Relaxed crystal structures

Li5Sb (P6/mmm), relaxed in r2SCAN:
{"group": "P6/mmm", "cell": {"a": 4.587, "c": 5.801}, "sites": [["Li", "1a", 0, 0, 0], ["Li", "4h", "1/3", "2/3", 0.2675], ["Sb", "1b", 0, 0, 0.5]]}

Li2Sb (P-62c), relaxed in r2SCAN:
{"group": "P-62c", "cell": {"a": 7.934, "c": 6.557}, "sites": [["Sb", "2b", 0, 0, 0.25], ["Sb", "4f", "1/3", "2/3", 0.0244], ["Li", "6g", 0.2898, 0, 0], ["Li", "6h", 0.6362, 0.0097, 0.25]]}

Li2PdSb (F-43m), relaxed in r2SCAN:
{"group": "F-43m", "cell": {"a": 6.346}, "sites": [["Sb", "4a", 0, 0, 0], ["Li", "4b", 0.5, 0.5, 0.5], ["Pd", "4c", 0.25, 0.25, 0.25], ["Li", "4d", 0.75, 0.75, 0.75]]}

Li12SnSb3 (Pm-3m), relaxed in r2SCAN:
{"group": "Pm-3m", "cell": {"a": 6.56}, "sites": [["Sn", "1a", 0, 0, 0], ["Sb", "3c", 0, 0.5, 0.5], ["Li", "1b", 0.5, 0.5, 0.5], ["Li", "3d", 0.5, 0, 0], ["Li", "8g", 0.2493, 0.2493, 0.2493]]}

Li2MgSb (F-43m), relaxed in r2SCAN:
{"group": "F-43m", "cell": {"a": 6.905}, "sites": [["Sb", "4a", 0, 0, 0], ["Li", "4b", 0.5, 0.5, 0.5], ["Mg", "4c", 0.25, 0.25, 0.25], ["Li", "4d", 0.75, 0.75, 0.75]]}

NaLi4Sb (P6/mmm), relaxed in r2SCAN:
{"group": "P6/mmm", "cell": {"a": 4.65, "c": 6.491}, "sites": [["Na", "1a", 0, 0, 0], ["Li", "4h", "1/3", "2/3", 0.2903], ["Sb", "1b", 0, 0, 0.5]]}

NaLi4Sb (P-3m1), no spin, relaxed in r2SCAN:
{"group": "P-3m1", "cell": {"a": 4.655, "c": 6.53}, "sites": [["Na", "1a", 0, 0, 0], ["Li", "2d", "1/3", "2/3", 0.2496], ["Li", "2d", "1/3", "2/3", 0.6682], ["Sb", "1b", 0, 0, 0.5]]}

Li4MgSb (P6/mmm), relaxed in PBEsol:
{"group": "P6/mmm", "cell": {"a": 4.612, "c": 5.975}, "sites": [["Mg", "1a", 0, 0, 0], ["Li", "4h", "1/3", "2/3", 0.2606], ["Sb", "1b", 0, 0, 0.5]]}

Li6Sb (R-3m), relaxed in r2SCAN:
{"group": "R-3m", "cell": {"a": 4.65, "c": 20.676}, "sites": [["Sb", "3a", 0, 0, 0], ["Li", "6c", 0, 0, 0.1351], ["Li", "6c", 0, 0, 0.288], ["Li", "6c", 0, 0, 0.4239]]}

Li15SnSb2 (P-3m1), relaxed in r2SCAN:
{"group": "P-3m1", "cell": {"a": 4.618, "c": 17.388}, "sites": [["Sn", "1a", 0, 0, 0], ["Sb", "2c", 0, 0, 0.3318], ["Li", "2c", 0, 0, 0.1654], ["Li", "1b", 0, 0, 0.5], ["Li", "2d", "1/3", "2/3", 0.0771], ["Li", "2d", "1/3", "2/3", 0.2594], ["Li", "2d", "1/3", "2/3", 0.4152], ["Li", "2d", "1/3", "2/3", 0.5942], ["Li", "2d", "1/3", "2/3", 0.7497], ["Li", "2d", "1/3", "2/3", 0.9282]]}

Li9B3Sb2 (C2/m), relaxed in r2SCAN:
{"group": "C2/m", "cell": {"a": 8.19, "b": 4.639, "c": 11.192, "beta": 96.53}, "sites": [["B", "2a", 0, 0, 0], ["B", "4g", 0, 0.3326, 0], ["Li", "4i", 0.2644, 0, 0.079], ["Li", "4i", 0.6126, 0, 0.1883], ["Li", "4i", 0.9636, 0, 0.2165], ["Sb", "4i", 0.309, 0, 0.3288], ["Li", "4i", 0.6562, 0, 0.4221], ["Li", "2c", 0, 0, 0.5]]}

Li6B3Sb (C2/m), relaxed in r2SCAN:
{"group": "C2/m", "cell": {"a": 8.284, "b": 4.641, "c": 8.351, "beta": 119.64}, "sites": [["B", "2a", 0, 0, 0], ["B", "4g", 0, 0.3323, 0], ["Li", "4i", 0.3091, 0, 0.1177], ["Li", "4i", 0.7295, 0, 0.3058], ["Li", "4i", 0.0765, 0, 0.3068], ["Sb", "2d", 0.5, 0, 0.5]]}

Li9B3Sb2 (Immm), relaxed in PBEsol:
{"group": "Immm", "cell": {"a": 4.627, "b": 12.648, "c": 7.299}, "sites": [["B", "2a", 0, 0, 0], ["B", "4e", 0.3333, 0, 0], ["Sb", "4g", 0, 0.3291, 0], ["Li", "2c", 0.5, 0.5, 0], ["Li", "4h", 0, 0.3174, 0.5], ["Li", "4j", 0.5, 0, 0.2857], ["Li", "8l", 0, 0.1469, 0.2119]]}
